Relaxed structures from a DFT study of a free-standing 1.53 nm diameter [2-1-10] nanowire of Os (P63/mmc); 36 atoms per repeat

They can include metastable forms, forms that only their symmetry keeps from distorting, and reference structures, such as a clean host or a free molecule. Many lattices were held, and may come from another functional.

A wire (36 Os atoms), relaxed in PBEsol:
36
Lattice="2.7405 0 0 0 25.8 0 0 -12.9 22.3435" pbc="T F F"
Os 0 3.056 4.83
Os 1.37 5.287 4.799
Os 0 7.64 4.808
Os 1.37 9.862 4.809
Os 1.37 2.205 6.875
Os 0 4.491 6.869
Os 1.37 6.861 6.885
Os 0 9.223 6.873
Os 1.37 11.483 6.96
Os 0 2.935 9.025
Os 1.37 5.3 9.02
Os 0 7.645 9.017
Os 1.37 10.026 9.018
Os 0 12.288 9.024
Os 1.37 0.677 9.108
Os 0 -0.14 11.172
Os 1.37 2.147 11.172
Os 0 4.519 11.172
Os 1.37 6.881 11.172
Os 0 9.241 11.172
Os 1.37 11.593 11.172
Os 1.37 0.677 13.236
Os 0 2.935 13.318
Os 1.37 5.3 13.323
Os 0 7.645 13.326
Os 1.37 10.026 13.325
Os 0 12.288 13.319
Os 1.37 11.483 15.384
Os 1.37 2.205 15.468
Os 0 4.491 15.474
Os 1.37 6.861 15.458
Os 0 9.223 15.47
Os 0 3.056 17.514
Os 1.37 5.287 17.545
Os 0 7.64 17.535
Os 1.37 9.862 17.534

A wire (36 Os atoms), relaxed in r2SCAN:
36
Lattice="2.7405 0 0 0 25.8 0 0 -12.9 22.3435" pbc="T F F"
Os 0 3.038 4.813
Os 1.37 5.279 4.775
Os 0 7.648 4.788
Os 1.37 9.877 4.782
Os 1.37 2.183 6.863
Os 0 4.479 6.852
Os 1.37 6.856 6.87
Os 0 9.239 6.856
Os 1.37 11.504 6.951
Os 0 2.922 9.017
Os 1.37 5.299 9.012
Os 0 7.655 9.005
Os 1.37 10.044 9.007
Os 0 12.319 9.018
Os 1.37 0.654 9.103
Os 0 -0.176 11.172
Os 1.37 2.123 11.172
Os 0 4.508 11.172
Os 1.37 6.884 11.172
Os 0 9.251 11.172
Os 1.37 11.614 11.172
Os 1.37 0.654 13.24
Os 0 2.922 13.327
Os 1.37 5.299 13.331
Os 0 7.655 13.338
Os 1.37 10.044 13.336
Os 0 12.319 13.326
Os 1.37 11.504 15.392
Os 1.37 2.183 15.48
Os 0 4.479 15.492
Os 1.37 6.856 15.474
Os 0 9.239 15.488
Os 0 3.038 17.53
Os 1.37 5.279 17.569
Os 0 7.648 17.556
Os 1.37 9.877 17.561
